Relaxed structures from a DFT study of interstitial Si inside the layer in free-standing monolayer 2H-MoS2

They can include metastable forms and reference structures, such as a clean host or a free molecule. Learned potentials proposed many of the starting structures, and made any amorphous part.

A slab (Mo36S72Si, charge +2, net moment 2 μB), relaxed in r2SCAN+rVV10:
109
Lattice="19.0338 0 0 -9.5169 16.4837 0 0 0 19" pbc="T T F"
S -0.008 2.256 7.72
S 7.559 15.363 7.719
S -7.691 15.43 7.941
S 3.225 1.849 7.993
S 6.375 1.837 8.031
S 9.516 1.834 8.041
S 12.657 1.843 8.013
S 15.816 1.858 7.963
S 4.786 4.597 8.023
S 7.94 4.582 8.042
S 11.095 4.584 8.039
S 14.25 4.601 8.013
S -1.626 4.672 7.989
S 1.632 4.662 7.994
S -3.181 7.349 8.035
S 3.183 7.347 8.033
S 6.35 7.323 8.039
S 9.519 7.317 8.042
S 12.687 7.326 8.041
S 0.001 7.359 8.024
S 7.929 10.041 8.023
S 11.114 10.045 8.031
S -4.746 10.061 8.044
S -1.585 10.079 8.046
S 1.582 10.076 8.042
S 4.746 10.055 8.033
S 6.296 12.74 7.995
S -6.3 12.76 8.026
S -3.154 12.81 8.045
S -0.004 12.817 8.047
S 3.144 12.803 8.024
S 9.527 12.767 7.993
S -4.684 15.56 8.026
S -1.569 15.564 8.044
S 1.562 15.565 8.035
S 4.658 15.556 7.989
Mo 18.932 0.058 8.177
Mo -1.599 2.801 9.487
Mo 1.609 2.79 9.501
Mo 7.905 13.697 9.501
Mo 6.293 16.468 9.487
Mo 3.238 0.012 9.561
Mo 6.371 0.006 9.597
Mo 9.519 0.005 9.603
Mo 12.667 0.011 9.577
Mo 4.779 2.761 9.57
Mo 7.94 2.753 9.6
Mo 11.098 2.752 9.594
Mo 14.259 2.757 9.551
Mo 0.001 5.516 9.557
Mo 3.194 5.513 9.579
Mo 6.355 5.498 9.597
Mo 9.519 5.494 9.602
Mo 12.683 5.497 9.594
Mo 15.841 5.509 9.576
Mo -1.586 8.246 9.597
Mo 1.589 8.246 9.595
Mo 4.764 8.239 9.599
Mo 7.933 8.231 9.597
Mo 11.103 8.231 9.6
Mo 14.272 8.238 9.603
Mo -3.169 10.984 9.608
Mo 0.001 10.989 9.606
Mo 3.17 10.985 9.596
Mo 6.34 10.961 9.58
Mo 9.515 10.965 9.571
Mo 12.697 10.964 9.597
Mo -4.744 13.728 9.59
Mo -1.58 13.736 9.608
Mo 1.583 13.735 9.597
Mo 4.74 13.725 9.557
Mo 11.125 13.674 9.561
Si 19.024 0.006 10.558
S 15.879 1.822 11.046
S 3.165 1.849 11.087
S 12.698 1.841 11.137
S -1.595 4.58 11.095
S 1.597 4.581 11.096
S 4.766 4.579 11.144
S 14.272 4.567 11.137
S 0.002 7.319 11.145
S 7.935 10.067 11.145
S -6.338 12.795 11.137
S 3.18 12.823 11.145
S 6.348 12.811 11.097
S 9.498 12.818 11.087
S -4.732 15.575 11.137
S 4.753 15.575 11.095
S 6.348 1.844 11.15
S 9.522 1.838 11.161
S 7.935 4.581 11.161
S 11.104 4.578 11.158
S -3.173 7.321 11.153
S 3.177 7.327 11.153
S 6.349 7.323 11.16
S 9.517 7.321 11.161
S 12.687 7.319 11.161
S -4.756 10.062 11.164
S -1.583 10.069 11.164
S 1.59 10.071 11.159
S 4.76 10.07 11.153
S 11.094 10.064 11.15
S -3.169 12.819 11.162
S 0.006 12.821 11.164
S -1.575 15.572 11.164
S 1.59 15.572 11.153
S -0.003 2.022 11.25
S -7.787 15.485 11.281
S 7.765 15.476 11.251

A slab (Mo36S72Si, charge +2), relaxed in r2SCAN+rVV10:
109
Lattice="19.0338 0 0 -9.5169 16.4837 0 0 0 19" pbc="T T F"
S 0.054 2.275 7.654
S 7.574 15.301 7.656
S 15.83 1.85 7.943
S 3.23 1.841 8.034
S 6.366 1.834 8.046
S 9.511 1.834 8.036
S 12.657 1.839 7.999
S -1.619 4.649 7.992
S 4.786 4.597 8.035
S 7.937 4.581 8.043
S 11.092 4.585 8.029
S 14.253 4.603 7.999
S 1.638 4.653 8.005
S -3.18 7.349 8.025
S 3.184 7.345 8.037
S 6.349 7.324 8.045
S 9.518 7.321 8.043
S 12.685 7.331 8.036
S 0.003 7.352 8.021
S 7.929 10.042 8.036
S -4.754 10.073 8.046
S -1.589 10.082 8.042
S 1.582 10.077 8.038
S 4.749 10.055 8.037
S 11.112 10.055 8.047
S 6.307 12.74 8.006
S -0.008 12.82 8.043
S 3.152 12.806 8.022
S 9.538 12.767 8.035
S -1.583 15.566 8.046
S 1.563 15.564 8.026
S 4.682 15.562 7.994
S -6.334 12.801 8.056
S -3.177 12.824 8.059
S -7.876 15.537 8.117
S -4.735 15.569 8.056
Mo 18.741 0.17 8.275
Mo 15.848 0 9.484
Mo -1.593 2.76 9.483
Mo 1.619 2.781 9.528
Mo 14.267 2.753 9.534
Mo 7.918 13.692 9.53
Mo 3.235 0.038 9.631
Mo 6.361 0 9.609
Mo 9.519 0.004 9.597
Mo 12.671 0.011 9.565
Mo 4.782 2.77 9.595
Mo 7.942 2.753 9.602
Mo 11.102 2.753 9.583
Mo 0.005 5.51 9.559
Mo 3.194 5.516 9.589
Mo 6.357 5.5 9.603
Mo 9.52 5.493 9.599
Mo 12.684 5.494 9.582
Mo 15.844 5.506 9.564
Mo -1.586 8.243 9.589
Mo 1.588 8.247 9.593
Mo 4.762 8.24 9.604
Mo 7.933 8.229 9.603
Mo 11.104 8.23 9.602
Mo 14.273 8.239 9.596
Mo -6.336 10.976 9.609
Mo -3.172 10.986 9.608
Mo 0 10.99 9.601
Mo 3.17 10.986 9.594
Mo 6.337 10.96 9.59
Mo 9.509 10.959 9.595
Mo -4.763 13.74 9.618
Mo -1.583 13.739 9.608
Mo 1.585 13.736 9.59
Mo 4.748 13.725 9.561
Mo 11.102 13.664 9.631
Si 19.031 0.002 10.63
S 15.869 1.829 11.047
S 12.703 1.841 11.122
S 3.179 1.874 11.132
S -1.593 4.564 11.087
S 1.595 4.592 11.112
S 11.109 4.576 11.149
S 14.275 4.563 11.121
S -3.171 7.316 11.143
S -0.001 7.319 11.141
S 3.179 12.826 11.142
S 6.338 12.807 11.114
S 9.484 12.795 11.133
S 1.596 15.573 11.144
S 4.768 15.583 11.088
S 6.358 1.844 11.16
S 9.53 1.837 11.154
S 4.77 4.593 11.158
S 7.941 4.581 11.162
S 3.173 7.332 11.157
S 6.348 7.324 11.165
S 9.521 7.317 11.162
S 12.692 7.313 11.154
S -4.753 10.058 11.164
S -1.583 10.067 11.158
S 1.586 10.074 11.156
S 4.753 10.07 11.158
S 7.925 10.056 11.159
S 11.1 10.057 11.16
S -6.334 12.786 11.179
S -3.168 12.819 11.166
S 0.008 12.822 11.158
S -4.722 15.577 11.179
S -1.57 15.571 11.165
S 0 2.029 11.269
S -7.795 15.491 11.346
S 7.76 15.47 11.27

A slab (Mo36S72Si, charge +2, net moment 4 μB), relaxed in r2SCAN+rVV10:
109
Lattice="19.0338 0 0 -9.5169 16.4837 0 0 0 19" pbc="T T F"
S 0.001 2.208 7.751
S -7.604 15.379 7.751
S 7.605 15.379 7.751
S 6.37 1.837 8.003
S 9.517 1.833 8.022
S 12.665 1.837 8.003
S 3.212 1.853 7.966
S 15.823 1.853 7.966
S 4.777 4.597 8.003
S 7.937 4.582 8.022
S 11.098 4.582 8.022
S 14.258 4.597 8.003
S -1.62 4.654 7.982
S 1.621 4.654 7.981
S -3.178 7.344 8.018
S 3.179 7.344 8.018
S 6.347 7.324 8.022
S 9.517 7.318 8.022
S 12.688 7.324 8.022
S 0.001 7.351 8.012
S 7.924 10.048 8.003
S 11.111 10.048 8.003
S -4.745 10.058 8.018
S -1.582 10.075 8.026
S 1.583 10.075 8.026
S 4.746 10.058 8.018
S -6.295 12.752 7.982
S -3.149 12.807 8.012
S 0 12.816 8.026
S 3.15 12.807 8.012
S 6.296 12.753 7.982
S 9.517 12.775 7.966
S -4.675 15.559 7.981
S -1.566 15.563 8.018
S 1.568 15.563 8.018
S 4.676 15.559 7.982
Mo 0.001 -0.001 8.208
Mo -1.608 2.793 9.494
Mo 1.608 2.793 9.494
Mo 4.774 2.755 9.542
Mo 14.261 2.755 9.542
Mo 0.001 5.513 9.547
Mo 9.517 10.971 9.542
Mo -7.902 13.694 9.494
Mo -4.741 13.726 9.546
Mo 4.742 13.726 9.547
Mo 7.902 13.695 9.494
Mo -6.293 16.479 9.494
Mo 6.295 16.479 9.494
Mo 6.368 0.003 9.562
Mo 9.518 0.003 9.579
Mo 12.667 0.003 9.562
Mo 7.935 2.751 9.574
Mo 11.099 2.751 9.574
Mo 3.187 5.512 9.562
Mo 6.351 5.495 9.574
Mo 9.518 5.494 9.579
Mo 12.684 5.496 9.574
Mo 15.847 5.512 9.562
Mo -1.587 8.245 9.577
Mo 1.588 8.245 9.577
Mo 4.762 8.239 9.579
Mo 7.932 8.236 9.574
Mo 11.102 8.235 9.574
Mo 14.273 8.24 9.579
Mo -3.169 10.985 9.577
Mo 0.001 10.989 9.584
Mo 3.17 10.985 9.578
Mo 6.337 10.967 9.562
Mo 12.698 10.967 9.562
Mo -1.582 13.735 9.577
Mo 1.582 13.735 9.577
Si 0.001 0 10.57
S 3.164 1.825 11.049
S 15.871 1.826 11.049
S 9.517 12.831 11.049
S 6.34 1.836 11.118
S 9.517 1.835 11.132
S 12.695 1.836 11.118
S -1.597 4.584 11.088
S 1.598 4.584 11.088
S 4.761 4.571 11.118
S 7.931 4.578 11.132
S 11.103 4.578 11.132
S 14.274 4.571 11.118
S -3.175 7.326 11.131
S 0.001 7.32 11.124
S 3.176 7.326 11.131
S 6.349 7.323 11.132
S 9.517 7.325 11.132
S 12.686 7.323 11.132
S -4.759 10.07 11.131
S -1.587 10.072 11.136
S 1.588 10.072 11.136
S 4.76 10.07 11.131
S 7.939 10.074 11.118
S 11.096 10.074 11.118
S -6.345 12.808 11.088
S -3.176 12.823 11.124
S 0 12.822 11.136
S 3.177 12.823 11.124
S 6.346 12.808 11.088
S -4.747 15.574 11.088
S -1.584 15.57 11.131
S 1.585 15.57 11.131
S 4.749 15.574 11.087
S 0.001 2.019 11.249
S -7.767 15.473 11.249
S 7.769 15.474 11.249

A slab (Mo36S72Si, net moment 2 μB), relaxed in r2SCAN+rVV10:
109
Lattice="19.0338 0 0 -9.5169 16.4837 0 0 0 19" pbc="T T F"
S 0.001 2.184 7.735
S -7.624 15.391 7.733
S 7.625 15.391 7.732
S 3.205 1.85 7.976
S 6.365 1.836 7.992
S 9.518 1.832 8.002
S 12.67 1.836 7.991
S 15.83 1.85 7.975
S -1.615 4.641 7.977
S 1.616 4.64 7.977
S 4.773 4.593 7.992
S 7.936 4.581 8.003
S 11.099 4.581 8.003
S 14.262 4.594 7.992
S -3.175 7.343 7.998
S 0.001 7.347 7.994
S 3.177 7.343 7.997
S 6.346 7.325 8.002
S 9.518 7.32 8.002
S 12.69 7.325 8.003
S -4.744 10.061 7.997
S -1.582 10.075 8
S 1.583 10.075 8
S 4.746 10.06 7.996
S 7.926 10.053 7.99
S 11.11 10.053 7.991
S -6.304 12.764 7.975
S -3.153 12.81 7.993
S 0 12.816 7.999
S 3.154 12.81 7.991
S 6.306 12.764 7.974
S 9.518 12.782 7.974
S -4.689 15.563 7.976
S -1.568 15.563 7.997
S 1.57 15.563 7.996
S 4.691 15.563 7.975
Mo 0.001 -0.002 8.316
Mo 6.37 -0.001 9.549
Mo 12.666 -0.002 9.548
Mo -1.61 2.792 9.505
Mo 1.611 2.792 9.505
Mo 4.774 2.755 9.539
Mo 14.261 2.755 9.538
Mo -3.182 5.516 9.55
Mo 0.001 5.514 9.538
Mo 3.184 5.516 9.55
Mo -6.33 10.969 9.548
Mo 6.332 10.969 9.547
Mo 9.518 10.972 9.537
Mo -7.903 13.692 9.503
Mo -4.741 13.726 9.537
Mo 4.742 13.726 9.535
Mo 7.905 13.693 9.502
Mo -6.292 16.482 9.504
Mo 6.294 16.482 9.503
Mo 9.518 -0.001 9.559
Mo 7.936 2.75 9.557
Mo 11.099 2.75 9.557
Mo 6.35 5.497 9.557
Mo 9.518 5.494 9.56
Mo 12.685 5.497 9.557
Mo -4.757 8.242 9.56
Mo -1.585 8.249 9.558
Mo 1.587 8.249 9.557
Mo 4.759 8.242 9.559
Mo 7.931 8.236 9.556
Mo 11.104 8.236 9.557
Mo -3.165 10.985 9.557
Mo 0.001 10.989 9.559
Mo 3.167 10.985 9.555
Mo -1.579 13.733 9.556
Mo 1.581 13.733 9.555
Si 0 -0.001 10.646
S 3.172 1.83 11.055
S 6.347 1.834 11.107
S 9.518 1.833 11.116
S 12.689 1.834 11.106
S 15.863 1.83 11.053
S -1.598 4.595 11.086
S 1.599 4.595 11.086
S 4.763 4.578 11.107
S 7.933 4.579 11.116
S 11.102 4.579 11.116
S 14.273 4.578 11.106
S -3.172 7.332 11.116
S 0.001 7.328 11.11
S 3.173 7.333 11.115
S 6.347 7.325 11.115
S 9.517 7.325 11.115
S 12.688 7.325 11.116
S -4.752 10.07 11.115
S -1.583 10.075 11.117
S 1.586 10.075 11.116
S 4.754 10.07 11.114
S 7.933 10.071 11.105
S 11.102 10.071 11.105
S -6.336 12.801 11.084
S -3.17 12.82 11.109
S 0.001 12.819 11.116
S 3.172 12.82 11.107
S 6.337 12.802 11.082
S 9.517 12.822 11.052
S -4.737 15.57 11.085
S -1.579 15.564 11.115
S 1.582 15.564 11.114
S 4.739 15.57 11.083
S 0.001 2.033 11.268
S -7.755 15.466 11.267
S 7.756 15.466 11.267

A slab (Mo36S72Si, charge +1, net moment 3 μB), relaxed in r2SCAN+rVV10:
109
Lattice="19.0338 0 0 -9.5169 16.4837 0 0 0 19" pbc="T T F"
S 0.001 2.206 7.751
S -7.605 15.38 7.751
S 7.607 15.38 7.751
S 6.372 1.838 7.997
S 9.518 1.833 8.014
S 12.663 1.838 7.997
S 3.214 1.855 7.964
S 15.822 1.855 7.964
S 4.779 4.598 7.997
S 7.939 4.582 8.013
S 11.097 4.582 8.013
S 14.257 4.598 7.997
S -1.62 4.657 7.979
S 1.623 4.657 7.979
S -3.177 7.346 8.01
S 3.18 7.346 8.01
S 6.347 7.325 8.013
S 9.518 7.318 8.013
S 12.689 7.325 8.013
S 0.001 7.354 8.004
S 7.924 10.046 7.997
S 11.112 10.046 7.997
S -4.743 10.058 8.01
S -1.581 10.076 8.017
S 1.583 10.076 8.017
S 4.745 10.058 8.01
S -6.294 12.751 7.979
S -3.147 12.806 8.004
S 0.001 12.816 8.017
S 3.149 12.806 8.004
S 6.296 12.751 7.979
S 9.518 12.774 7.964
S -4.672 15.559 7.979
S -1.564 15.563 8.01
S 1.567 15.563 8.01
S 4.674 15.559 7.979
Mo 0.001 0 8.216
Mo -1.607 2.795 9.493
Mo 1.609 2.795 9.493
Mo 4.776 2.757 9.539
Mo 14.26 2.757 9.539
Mo 0.001 5.517 9.543
Mo 9.518 10.97 9.539
Mo -7.899 13.694 9.493
Mo -4.738 13.725 9.542
Mo 4.74 13.725 9.543
Mo 7.901 13.694 9.493
Mo -6.291 16.478 9.493
Mo 6.294 16.478 9.493
Mo 6.371 0.004 9.557
Mo 9.518 0.002 9.573
Mo 12.664 0.004 9.557
Mo 7.938 2.752 9.569
Mo 11.098 2.752 9.569
Mo 3.19 5.515 9.557
Mo 6.353 5.497 9.569
Mo 9.518 5.494 9.573
Mo 12.683 5.497 9.569
Mo 15.846 5.515 9.558
Mo -1.586 8.248 9.572
Mo 1.588 8.248 9.572
Mo 4.762 8.24 9.573
Mo 7.933 8.234 9.569
Mo 11.103 8.234 9.569
Mo 14.274 8.24 9.573
Mo -3.166 10.985 9.572
Mo 0.001 10.989 9.577
Mo 3.169 10.985 9.572
Mo 6.336 10.964 9.557
Mo 12.7 10.964 9.557
Mo -1.579 13.734 9.572
Mo 1.582 13.734 9.572
Si 0.001 0 10.575
S 3.168 1.828 11.047
S 15.868 1.828 11.047
S 9.518 12.827 11.046
S 6.344 1.838 11.115
S 9.518 1.836 11.13
S 12.691 1.838 11.115
S -1.597 4.588 11.084
S 1.599 4.588 11.084
S 4.765 4.574 11.115
S 7.934 4.58 11.129
S 11.102 4.58 11.129
S 14.271 4.574 11.115
S -3.174 7.329 11.128
S 0.001 7.324 11.123
S 3.176 7.329 11.128
S 6.349 7.324 11.13
S 9.518 7.324 11.129
S 12.686 7.324 11.13
S -4.756 10.069 11.128
S -1.585 10.073 11.133
S 1.587 10.073 11.133
S 4.758 10.069 11.128
S 7.938 10.071 11.115
S 11.098 10.071 11.115
S -6.341 12.805 11.084
S -3.173 12.821 11.123
S 0.001 12.82 11.133
S 3.175 12.821 11.123
S 6.343 12.805 11.084
S -4.743 15.573 11.084
S -1.581 15.569 11.128
S 1.583 15.569 11.128
S 4.745 15.573 11.084
S 0.001 2.021 11.249
S -7.765 15.473 11.249
S 7.767 15.473 11.249

A slab (Mo36S72Si, charge +1, net moment 1 μB), relaxed in r2SCAN+rVV10:
109
Lattice="19.0338 0 0 -9.5169 16.4837 0 0 0 19" pbc="T T F"
S 0.051 2.123 7.702
S 7.642 15.397 7.727
S -7.66 15.464 7.704
S 15.831 1.849 7.943
S 9.518 12.784 7.946
S 6.364 1.841 7.976
S 9.515 1.833 7.979
S 12.666 1.834 7.963
S 3.214 1.854 7.976
S -1.604 4.606 7.951
S 1.62 4.621 7.96
S 4.777 4.59 7.976
S 7.935 4.58 7.981
S 11.096 4.579 7.972
S 14.26 4.589 7.954
S -3.174 7.335 7.958
S 0.004 7.333 7.965
S 3.179 7.335 7.977
S 6.345 7.323 7.98
S 9.514 7.318 7.972
S 12.686 7.324 7.964
S -4.751 10.066 7.958
S -1.583 10.075 7.967
S 1.585 10.073 7.975
S 4.749 10.06 7.976
S 7.922 10.051 7.965
S 11.104 10.054 7.956
S -6.33 12.791 7.951
S -3.164 12.819 7.965
S 0 12.819 7.974
S 3.16 12.812 7.972
S 6.316 12.768 7.961
S -4.707 15.575 7.96
S -1.575 15.568 7.976
S 1.571 15.564 7.975
S 4.7 15.568 7.961
Mo 9.482 16.469 8.406
Mo 3.213 0.002 9.505
Mo 6.362 0.004 9.531
Mo 9.517 0.001 9.537
Mo 12.668 0.003 9.526
Mo 15.825 0.016 9.489
Mo 1.61 2.781 9.504
Mo 4.782 2.76 9.532
Mo 7.939 2.751 9.539
Mo 11.099 2.751 9.531
Mo 14.26 2.754 9.507
Mo 17.43 2.754 9.485
Mo 0.003 5.498 9.513
Mo 3.186 5.507 9.532
Mo 6.353 5.498 9.54
Mo 9.519 5.495 9.534
Mo 12.685 5.496 9.522
Mo 15.852 5.504 9.509
Mo -4.759 8.24 9.518
Mo -1.587 8.242 9.52
Mo 1.586 8.243 9.531
Mo 4.76 8.24 9.539
Mo 7.933 8.235 9.532
Mo 11.103 8.235 9.523
Mo -3.172 10.987 9.52
Mo -0.002 10.987 9.53
Mo 3.168 10.985 9.534
Mo 6.338 10.968 9.528
Mo 9.516 10.971 9.509
Mo 12.694 10.975 9.51
Mo -4.754 13.736 9.513
Mo -1.585 13.734 9.53
Mo 1.582 13.734 9.533
Mo 4.748 13.729 9.52
Mo 7.926 13.695 9.49
Mo 11.103 13.716 9.487
Si 0.025 0.012 10.747
S 15.856 1.84 11.038
S 9.522 12.811 11.039
S 3.181 1.835 11.055
S 6.355 1.836 11.095
S 9.522 1.834 11.095
S 12.688 1.839 11.081
S -1.603 4.579 11.052
S 1.598 4.596 11.073
S 4.768 4.584 11.096
S 7.939 4.582 11.096
S 11.106 4.582 11.088
S 14.273 4.58 11.071
S -3.175 7.326 11.074
S -0.005 7.321 11.079
S 3.172 7.331 11.093
S 6.35 7.328 11.096
S 9.523 7.325 11.088
S 12.691 7.326 11.079
S -4.759 10.07 11.074
S -1.591 10.07 11.081
S 1.581 10.072 11.09
S 4.755 10.069 11.093
S 7.937 10.067 11.083
S 11.104 10.069 11.072
S -6.351 12.805 11.052
S -3.179 12.818 11.078
S -0.004 12.816 11.089
S 3.171 12.82 11.088
S 6.342 12.804 11.067
S -4.737 15.569 11.073
S -1.581 15.564 11.092
S 1.582 15.566 11.092
S 4.744 15.574 11.065
S 0 2.052 11.295
S -7.738 15.456 11.298
S 7.756 15.466 11.263

A slab (Mo36S72Si, charge +1, net moment 3 μB), relaxed in HSE06:
109
Lattice="18.902 0 0 -9.451 16.3696 0 0 0 19" pbc="T T F"
S 0 2.202 7.758
S -7.544 15.269 7.758
S 7.544 15.269 7.758
S 3.193 1.843 7.972
S 6.328 1.825 8.004
S 9.451 1.82 8.021
S 12.574 1.825 8.004
S 15.71 1.843 7.971
S -1.61 4.625 7.986
S 1.611 4.625 7.986
S 4.745 4.567 8.004
S 7.883 4.551 8.02
S 11.02 4.551 8.02
S 14.157 4.568 8.004
S -3.156 7.295 8.017
S 0 7.303 8.011
S 3.157 7.295 8.017
S 6.302 7.274 8.021
S 9.451 7.267 8.02
S 12.6 7.274 8.02
S -4.711 9.988 8.017
S -1.571 10.006 8.023
S 1.571 10.006 8.023
S 4.711 9.988 8.017
S 7.868 9.976 8.004
S 11.035 9.976 8.004
S -6.251 12.662 7.986
S -3.126 12.718 8.011
S 0 12.727 8.023
S 3.126 12.718 8.011
S 6.251 12.662 7.986
S 9.451 12.683 7.971
S -4.64 15.452 7.986
S -1.554 15.455 8.017
S 1.555 15.455 8.017
S 4.641 15.452 7.986
Mo 0 0 8.225
Mo 4.743 2.738 9.538
Mo 14.16 2.738 9.537
Mo -1.597 2.775 9.492
Mo 1.597 2.775 9.492
Mo 0 5.479 9.542
Mo 9.451 10.893 9.538
Mo -7.846 13.599 9.492
Mo -4.705 13.63 9.542
Mo 4.706 13.63 9.542
Mo 7.846 13.599 9.492
Mo -6.249 16.365 9.492
Mo 6.249 16.365 9.492
Mo 6.327 0.004 9.556
Mo 9.451 0.002 9.572
Mo 12.576 0.004 9.556
Mo 7.882 2.733 9.567
Mo 11.021 2.733 9.567
Mo 3.167 5.477 9.557
Mo 6.308 5.459 9.567
Mo 9.451 5.456 9.571
Mo 12.595 5.459 9.567
Mo 15.736 5.477 9.556
Mo -4.727 8.184 9.572
Mo -1.576 8.191 9.571
Mo 1.576 8.191 9.571
Mo 4.727 8.184 9.572
Mo 7.877 8.177 9.567
Mo 11.025 8.177 9.567
Mo -3.145 10.909 9.571
Mo 0 10.913 9.576
Mo 3.146 10.909 9.57
Mo 6.291 10.889 9.556
Mo 12.611 10.889 9.556
Mo -1.569 13.639 9.571
Mo 1.57 13.639 9.57
Si 0 0 10.582
S 3.146 1.816 11.036
S 15.757 1.816 11.036
S 9.451 12.737 11.036
S 6.3 1.826 11.106
S 9.451 1.823 11.12
S 12.602 1.826 11.106
S 4.732 4.543 11.106
S 7.878 4.548 11.12
S 11.025 4.548 11.12
S 14.171 4.543 11.106
S -1.587 4.557 11.075
S 1.588 4.557 11.075
S -3.153 7.278 11.119
S 0 7.274 11.114
S 3.153 7.279 11.119
S 6.305 7.273 11.12
S 9.451 7.273 11.12
S 12.598 7.273 11.12
S -4.724 10 11.119
S -1.575 10.004 11.124
S 1.575 10.004 11.124
S 4.724 10 11.119
S 7.882 10.001 11.106
S 11.02 10.001 11.106
S -6.298 12.716 11.075
S -3.151 12.732 11.114
S 0 12.732 11.124
S 3.152 12.732 11.114
S 6.298 12.716 11.075
S -4.711 15.466 11.075
S -1.571 15.461 11.119
S 1.571 15.461 11.119
S 4.711 15.466 11.075
S 0 2.02 11.242
S -7.701 15.359 11.242
S 7.702 15.359 11.242

A slab (Mo36S72Si, charge +1, net moment 1 μB), relaxed in HSE06:
109
Lattice="18.902 0 0 -9.451 16.3696 0 0 0 19" pbc="T T F"
S 0.06 2.086 7.7
S 7.59 15.29 7.706
S -7.623 15.378 7.704
S 12.58 1.82 7.943
S 15.726 1.833 7.93
S 11.019 4.548 7.948
S -1.586 4.563 7.937
S 14.164 4.556 7.932
S -3.15 7.282 7.935
S 0.005 7.279 7.945
S 9.448 7.269 7.949
S 12.599 7.274 7.939
S -4.72 10 7.936
S -1.573 10.005 7.945
S 7.866 9.984 7.945
S 11.027 9.988 7.933
S -6.293 12.715 7.937
S -3.146 12.734 7.945
S 6.273 12.682 7.945
S 9.451 12.702 7.933
S 4.67 15.46 7.944
S 3.189 1.84 7.971
S 6.318 1.828 7.96
S 9.448 1.82 7.958
S 7.879 4.549 7.96
S 1.608 4.578 7.951
S 4.742 4.557 7.96
S 3.156 7.281 7.958
S 6.301 7.272 7.959
S 1.574 10.002 7.954
S 4.715 9.991 7.956
S -0.002 12.731 7.954
S 3.138 12.724 7.953
S -4.685 15.473 7.951
S -1.567 15.462 7.957
S 1.56 15.457 7.955
Mo 9.399 16.349 8.475
Mo 3.185 0.006 9.496
Mo 6.318 0.005 9.508
Mo 9.45 0.001 9.509
Mo 12.58 0.003 9.499
Mo 15.716 0.014 9.466
Mo 4.749 2.742 9.512
Mo 7.884 2.733 9.511
Mo 11.023 2.733 9.501
Mo 14.163 2.735 9.479
Mo 17.316 2.725 9.467
Mo 1.599 2.756 9.494
Mo 0.004 5.458 9.489
Mo 3.164 5.469 9.509
Mo 6.309 5.461 9.512
Mo 9.454 5.458 9.503
Mo 12.598 5.459 9.49
Mo 15.744 5.463 9.48
Mo -4.726 8.184 9.486
Mo -1.576 8.184 9.49
Mo 1.574 8.185 9.503
Mo 4.726 8.183 9.51
Mo 7.878 8.179 9.502
Mo 11.027 8.18 9.49
Mo -3.151 10.912 9.491
Mo -0.003 10.911 9.5
Mo 3.146 10.909 9.506
Mo 6.293 10.893 9.501
Mo 9.451 10.897 9.481
Mo 12.604 10.902 9.481
Mo -4.722 13.643 9.49
Mo -1.575 13.64 9.502
Mo 1.57 13.639 9.505
Mo 4.714 13.634 9.495
Mo 7.869 13.601 9.467
Mo 11.02 13.633 9.47
Si 0.041 0.021 10.803
S 3.167 1.828 11.033
S 12.6 1.827 11.044
S 15.741 1.826 11.004
S -1.592 4.547 11.018
S 1.588 4.569 11.045
S 11.031 4.552 11.048
S 14.173 4.551 11.033
S -3.154 7.275 11.034
S -0.007 7.272 11.044
S 9.458 7.276 11.049
S 12.604 7.276 11.038
S -4.727 10 11.035
S -1.581 10 11.042
S 7.882 9.997 11.046
S 11.028 9.998 11.035
S -6.308 12.716 11.019
S -3.156 12.728 11.043
S 6.296 12.713 11.034
S 9.452 12.719 11.006
S -4.7 15.46 11.045
S 4.708 15.466 11.033
S 6.316 1.824 11.063
S 9.458 1.822 11.057
S 4.738 4.557 11.064
S 7.887 4.553 11.059
S 3.15 7.283 11.058
S 6.307 7.279 11.059
S 1.569 10.002 11.053
S 4.72 10 11.057
S -0.005 12.727 11.052
S 3.147 12.73 11.052
S -1.569 15.456 11.057
S 1.57 15.458 11.056
S 7.691 15.353 11.236
S 0 2.065 11.296
S -7.661 15.336 11.3
